Relaxed structures from a DFT study of the reaction In(CH3)3(g) → In(CH3)2* + CH3* (dissociative adsorption; In(CH3)2 goes to the As atom and CH3 to the Ga atom) at a threefold atom at the trench's edge and the dimer atom that it bears (bare Ga and bare As) on clean GaAs(001)-β2(2×4)

They can include metastable forms and reference structures, such as a clean host or a free molecule. Learned potentials proposed many of the starting structures, and made any amorphous part.

A slab (As56C3Ga44H33In), relaxed in r2SCAN+rVV10 with the first 56 atoms held:
137
Lattice="15.9741 0 0 0 15.9741 0 0 0 27.5" pbc="T T F"
H 0.833 0 6
H 3.16 0 6
H 7.154 0 6
H 8.82 0 6
H 11.147 0 6
H 15.141 0 6
H 3.16 3.994 6
H 4.827 3.994 6
H 7.154 3.994 6
H 11.147 3.994 6
H 12.814 3.994 6
H 15.141 3.994 6
H 0.833 7.987 6
H 3.16 7.987 6
H 7.154 7.987 6
H 8.82 7.987 6
H 11.147 7.987 6
H 15.141 7.987 6
H 3.16 11.981 6
H 4.827 11.981 6
H 7.154 11.981 6
H 11.147 11.981 6
H 12.814 11.981 6
H 15.141 11.981 6
As 1.997 0 6.994
As 5.99 0 6.994
As 9.984 0 6.994
As 13.977 0 6.994
As 1.997 3.994 6.994
As 5.99 3.994 6.994
As 9.984 3.994 6.994
As 13.977 3.994 6.994
As 1.997 7.987 6.994
As 5.99 7.987 6.994
As 9.984 7.987 6.994
As 13.977 7.987 6.994
As 1.997 11.981 6.994
As 5.99 11.981 6.994
As 9.984 11.981 6.994
As 13.977 11.981 6.994
Ga 1.997 1.997 8.406
Ga 5.99 1.997 8.406
Ga 9.984 1.997 8.406
Ga 13.977 1.997 8.406
Ga 1.997 5.99 8.406
Ga 5.99 5.99 8.406
Ga 9.984 5.99 8.406
Ga 13.977 5.99 8.406
Ga 1.997 9.984 8.406
Ga 5.99 9.984 8.406
Ga 9.984 9.984 8.406
Ga 13.977 9.984 8.406
Ga 1.997 13.977 8.406
Ga 5.99 13.977 8.406
Ga 9.984 13.977 8.406
Ga 13.977 13.977 8.406
As 4.014 2.007 9.809
As 11.971 1.961 9.761
As 0.047 2.077 9.759
As 8.004 2.074 9.806
As 8.004 5.905 9.808
As 4.015 5.977 9.812
As 4.013 9.995 9.805
As 11.972 9.95 9.759
As 0.047 10.063 9.758
As 8.005 10.061 9.805
As 8.004 13.899 9.808
As 4.015 13.969 9.81
As 12.046 5.99 9.908
As 15.956 5.951 9.898
As 15.955 13.941 9.896
As 12.046 13.98 9.905
Ga 8.054 0 11.084
Ga 8.052 7.982 11.074
Ga 4.078 0.001 11.161
Ga 12.328 0.074 11.237
Ga 15.788 0.106 11.162
Ga 4.072 7.989 11.152
Ga 12.335 8.064 11.231
Ga 15.787 8.092 11.161
Ga 12.208 3.885 11.272
Ga 4.102 3.988 11.292
Ga 12.204 11.877 11.268
Ga 15.918 11.91 11.346
Ga 4.097 11.98 11.282
Ga 8.048 11.978 11.345
Ga 15.923 3.92 11.354
Ga 8.047 3.988 11.352
As 10.147 0.007 12.433
As 1.949 7.998 12.45
As 10.15 7.995 12.423
As 1.951 0.015 12.453
As 6.085 0.003 12.475
As 6.081 7.988 12.463
As 14.08 0.733 12.818
As 14.039 3.271 12.817
As 2.093 3.986 12.769
As 10.084 3.962 12.772
As 14.079 8.725 12.817
As 14.036 11.263 12.811
As 2.087 11.978 12.754
As 6.058 11.978 12.835
As 10.086 11.97 12.765
As 6.062 3.977 12.851
Ga 2.686 1.847 13.837
Ga 2.663 6.14 13.809
Ga 9.519 6.116 13.788
Ga 2.675 9.843 13.815
Ga 9.466 9.84 13.813
Ga 2.667 14.126 13.799
Ga 9.471 14.113 13.798
Ga 9.463 1.835 13.854
Ga 6.078 1.779 14.137
Ga 6.03 6.183 14.083
Ga 6.067 9.786 14.097
Ga 6.07 14.17 14.098
As 8.008 6.771 15.519
As 4.129 1.233 15.634
As 8.021 1.21 15.648
As 4.114 6.74 15.609
As 4.126 9.247 15.606
As 8.018 9.265 15.619
As 4.119 14.698 15.597
As 8.023 14.677 15.604
H 9.964 3.858 16.102
H 6.164 3.914 16.209
C 10.02 4.134 17.158
C 6.251 4.009 17.296
H 10.836 4.848 17.289
H 6.218 3.003 17.719
H 10.255 3.231 17.725
H 5.391 4.574 17.661
In 8.128 5.002 17.84
H 7.258 7.103 19.384
C 8.118 6.438 19.47
H 9.028 7.037 19.47
H 8.049 5.918 20.427

A slab (As56C3Ga44H33In), relaxed in r2SCAN+rVV10 with the first 56 atoms held:
137
Lattice="15.9741 0 0 0 15.9741 0 0 0 27.5" pbc="T T F"
H 0.833 0 6
H 3.16 0 6
H 7.154 0 6
H 8.82 0 6
H 11.147 0 6
H 15.141 0 6
H 3.16 3.994 6
H 4.827 3.994 6
H 7.154 3.994 6
H 11.147 3.994 6
H 12.814 3.994 6
H 15.141 3.994 6
H 0.833 7.987 6
H 3.16 7.987 6
H 7.154 7.987 6
H 8.82 7.987 6
H 11.147 7.987 6
H 15.141 7.987 6
H 3.16 11.981 6
H 4.827 11.981 6
H 7.154 11.981 6
H 11.147 11.981 6
H 12.814 11.981 6
H 15.141 11.981 6
As 1.997 0 6.994
As 5.99 0 6.994
As 9.984 0 6.994
As 13.977 0 6.994
As 1.997 3.994 6.994
As 5.99 3.994 6.994
As 9.984 3.994 6.994
As 13.977 3.994 6.994
As 1.997 7.987 6.994
As 5.99 7.987 6.994
As 9.984 7.987 6.994
As 13.977 7.987 6.994
As 1.997 11.981 6.994
As 5.99 11.981 6.994
As 9.984 11.981 6.994
As 13.977 11.981 6.994
Ga 1.997 1.997 8.406
Ga 5.99 1.997 8.406
Ga 9.984 1.997 8.406
Ga 13.977 1.997 8.406
Ga 1.997 5.99 8.406
Ga 5.99 5.99 8.406
Ga 9.984 5.99 8.406
Ga 13.977 5.99 8.406
Ga 1.997 9.984 8.406
Ga 5.99 9.984 8.406
Ga 9.984 9.984 8.406
Ga 13.977 9.984 8.406
Ga 1.997 13.977 8.406
Ga 5.99 13.977 8.406
Ga 9.984 13.977 8.406
Ga 13.977 13.977 8.406
As 4.014 2.007 9.809
As 11.972 1.961 9.762
As 0.047 2.076 9.759
As 8.004 2.074 9.806
As 8.004 5.905 9.808
As 4.015 5.977 9.812
As 4.013 9.995 9.805
As 11.972 9.951 9.759
As 0.047 10.063 9.758
As 8.005 10.06 9.805
As 8.004 13.899 9.808
As 4.015 13.97 9.81
As 12.046 5.991 9.907
As 15.956 5.95 9.898
As 15.956 13.94 9.897
As 12.046 13.98 9.906
Ga 8.054 0.001 11.084
Ga 8.052 7.982 11.075
Ga 4.078 0.002 11.161
Ga 12.33 0.074 11.237
Ga 15.788 0.106 11.163
Ga 4.073 7.989 11.153
Ga 12.336 8.063 11.23
Ga 15.786 8.091 11.159
Ga 12.208 3.885 11.272
Ga 4.101 3.989 11.292
Ga 12.205 11.877 11.268
Ga 15.92 11.909 11.347
Ga 4.098 11.98 11.281
Ga 8.049 11.978 11.345
Ga 15.922 3.92 11.353
Ga 8.048 3.988 11.351
As 10.147 0.007 12.433
As 1.948 7.999 12.449
As 10.151 7.996 12.422
As 1.951 0.016 12.453
As 6.085 0.003 12.475
As 6.082 7.988 12.465
As 14.08 0.734 12.819
As 14.038 3.272 12.817
As 2.093 3.985 12.768
As 10.084 3.963 12.771
As 14.08 8.723 12.816
As 14.037 11.261 12.811
As 2.088 11.979 12.756
As 6.058 11.978 12.835
As 10.087 11.971 12.764
As 6.063 3.978 12.852
Ga 2.687 1.848 13.837
Ga 2.661 6.14 13.806
Ga 9.519 6.117 13.787
Ga 2.675 9.843 13.816
Ga 9.468 9.842 13.812
Ga 2.669 14.127 13.801
Ga 9.47 14.114 13.798
Ga 9.464 1.836 13.855
Ga 6.081 1.78 14.137
Ga 6.029 6.182 14.086
Ga 6.067 9.786 14.098
Ga 6.07 14.17 14.098
As 8.009 6.773 15.52
As 4.131 1.237 15.634
As 4.111 6.738 15.607
As 4.126 9.246 15.607
As 8.021 9.267 15.618
As 4.12 14.701 15.599
As 8.023 14.677 15.603
As 8.022 1.21 15.65
H 10.022 3.831 16.061
H 6.249 3.891 16.243
C 10.111 4.155 17.101
H 10.911 4.896 17.168
C 6.334 4.028 17.325
H 10.396 3.285 17.697
H 5.489 4.629 17.664
H 6.275 3.041 17.789
In 8.229 5.006 17.831
H 9.085 7.168 19.304
C 8.296 6.433 19.468
H 7.344 6.955 19.568
H 8.503 5.917 20.407

A slab (As56C3Ga44H33In), relaxed in r2SCAN+rVV10 with the first 56 atoms held:
137
Lattice="15.9741 0 0 0 15.9741 0 0 0 27.5" pbc="T T F"
H 0.833 0 6
H 3.16 0 6
H 7.154 0 6
H 8.82 0 6
H 11.147 0 6
H 15.141 0 6
H 3.16 3.994 6
H 4.827 3.994 6
H 7.154 3.994 6
H 11.147 3.994 6
H 12.814 3.994 6
H 15.141 3.994 6
H 0.833 7.987 6
H 3.16 7.987 6
H 7.154 7.987 6
H 8.82 7.987 6
H 11.147 7.987 6
H 15.141 7.987 6
H 3.16 11.981 6
H 4.827 11.981 6
H 7.154 11.981 6
H 11.147 11.981 6
H 12.814 11.981 6
H 15.141 11.981 6
As 1.997 0 6.994
As 5.99 0 6.994
As 9.984 0 6.994
As 13.977 0 6.994
As 1.997 3.994 6.994
As 5.99 3.994 6.994
As 9.984 3.994 6.994
As 13.977 3.994 6.994
As 1.997 7.987 6.994
As 5.99 7.987 6.994
As 9.984 7.987 6.994
As 13.977 7.987 6.994
As 1.997 11.981 6.994
As 5.99 11.981 6.994
As 9.984 11.981 6.994
As 13.977 11.981 6.994
Ga 1.997 1.997 8.406
Ga 5.99 1.997 8.406
Ga 9.984 1.997 8.406
Ga 13.977 1.997 8.406
Ga 1.997 5.99 8.406
Ga 5.99 5.99 8.406
Ga 9.984 5.99 8.406
Ga 13.977 5.99 8.406
Ga 1.997 9.984 8.406
Ga 5.99 9.984 8.406
Ga 9.984 9.984 8.406
Ga 13.977 9.984 8.406
Ga 1.997 13.977 8.406
Ga 5.99 13.977 8.406
Ga 9.984 13.977 8.406
Ga 13.977 13.977 8.406
As 4.013 2.006 9.809
As 11.973 1.969 9.76
As 0.047 2.076 9.759
As 8.004 2.088 9.81
As 8.003 5.903 9.805
As 4.014 5.978 9.811
As 4.013 9.994 9.808
As 8.005 10.039 9.814
As 11.975 9.954 9.755
As 0.047 10.065 9.758
As 8.003 13.895 9.805
As 4.014 13.969 9.809
As 12.047 5.992 9.913
As 15.955 5.953 9.897
As 15.956 13.941 9.898
As 12.049 13.982 9.901
Ga 8.058 0.004 11.065
Ga 8.09 7.957 11.098
Ga 4.075 0 11.158
Ga 12.332 0.077 11.224
Ga 15.78 0.107 11.162
Ga 4.076 7.987 11.155
Ga 12.297 8.076 11.242
Ga 15.771 8.094 11.157
Ga 12.152 3.88 11.299
Ga 15.901 3.921 11.346
Ga 4.095 3.99 11.286
Ga 12.209 11.88 11.256
Ga 15.914 11.91 11.348
Ga 4.096 11.982 11.282
Ga 8.055 11.968 11.336
Ga 8.079 4.006 11.364
As 10.151 7.947 12.445
As 1.943 8.004 12.444
As 10.151 15.972 12.413
As 1.948 0.013 12.453
As 6.091 7.988 12.463
As 6.088 15.972 12.462
As 14.074 0.736 12.818
As 14.025 3.274 12.812
As 2.08 3.984 12.758
As 6.064 3.974 12.835
As 10.07 4.012 12.789
As 14.071 8.724 12.813
As 14.032 11.262 12.811
As 2.089 11.981 12.761
As 6.061 11.983 12.831
As 10.097 11.98 12.752
Ga 2.682 1.851 13.823
Ga 9.495 1.858 13.789
Ga 2.629 6.137 13.796
Ga 2.671 9.842 13.818
Ga 9.502 9.839 13.768
Ga 2.673 14.13 13.802
Ga 9.475 14.116 13.783
Ga 6.083 1.782 14.106
Ga 5.961 6.164 14.054
Ga 10.088 6.152 14.114
Ga 6.056 9.793 14.086
Ga 6.077 14.175 14.095
H 12.551 5.972 14.843
As 8.012 6.82 15.329
C 11.611 6.131 15.376
As 4.137 1.247 15.612
As 8.045 1.229 15.589
As 4.081 6.724 15.598
As 4.123 9.235 15.609
As 8.03 9.3 15.576
As 4.128 14.714 15.599
As 8.034 14.697 15.592
H 11.68 7.083 15.908
H 11.502 5.316 16.099
H 9.453 3.563 17.169
In 8.91 6.168 17.709
C 9.009 4.048 18.039
H 8.001 3.652 18.163
H 10.265 8.433 18.308
H 9.6 3.818 18.924
C 9.503 7.883 18.859
H 8.643 8.539 18.993
H 9.897 7.585 19.829
